YScLu4Ta2O14 (C2/m)

This crystal was built from YLu2TaO7 (Cmcm; itself a constructed crystal) by replacing 50% of the Y by Sc in an ordered pattern.

How was it computed?
Structure relaxed by r2SCAN in a DFT program. Relaxed separately: the hybrid HSE06 and PBEsol.

Computing times, on virtual CPUs of a shared Intel Xeon server
Method | k-points | One run
r2SCAN | 4×4×3 | 2.4 min on 2 CPUs
PBEsol | 4×4×3 | 2.2 min on 1 CPU
r2SCAN+D3(BJ) | 4×4×3 | 78 s on 1 CPU
DD-r2SCANH | 2×2×2 | 2.4 min on 2 CPUs
HSE06 | 3×3×2 | 2.6 min on 2 CPUs
One run is the wall time to compute the 22-atom cell from scratch, at fixed geometry with those k-points, plus any analysis of its bands, orbitals and charges, which differs between methods. One run of DD-r2SCANH leaves out the run for its permittivity. Semilocal runs correct the energies, forces and stresses of HSE06 for a coarse k-mesh, and a single run's time leaves them out.

A machine-learned potential finds that this structure, once disturbed, distorts and gains at least 13 meV per atom. The HSE06 k-mesh is coarse, which can put its gap about 0.05 eV off.

Where are the atoms?
Monoclinic, C2/m (No. 12), with a = 10.297 Å, b = 7.321 Å, c = 7.317 Å, β = 90.3°
O 4i (0.1372, 0, 0.263), 4i (0.4275, 0, 0.249), 4i (0.1273, 0, 0.736), 8j (0.1259, 0.300, 0.035), 8j (0.1258, 0.303, 0.465)
Sc 2c (0, 0, 1/2)
Y 2a (0, 0, 0)
Lu 8j (0.2672, 0.232, 0.255)
Ta 2d (0, 1/2, 1/2), 2b (0, 1/2, 0)

Y has 8 O at 2.34 to 2.56 Å; Lu has 7 O at 2.16 to 2.41 Å; Sc has 8 O at 2.16 to 2.58 Å.

What is known of its stability?
At 0 K, r2SCAN finds it unstable, with imaginary vibration at the zone centre (down to 180i cm⁻¹).

What does the calculation predict?
Property | r2SCAN | HSE06 | PBEsol
Band gap (eV) | 3.61 | 4.88 | 3.06
Formation energy (eV/atom) | −3.645 | −3.482 | −3.403
Volume per atom (Å³) | 12.54 | 12.58 | 12.38
Bulk modulus (GPa) | n/a | n/a | 177
Harmonic-mean electron mass (m_e) | 1.153 | 1.072 | 1.059
Harmonic-mean hole mass (m_e) | 1.71 | 1.54 | 1.69

In r2SCAN the gap is direct; the valence edge is mainly O p; the conduction edge is mainly Ta d.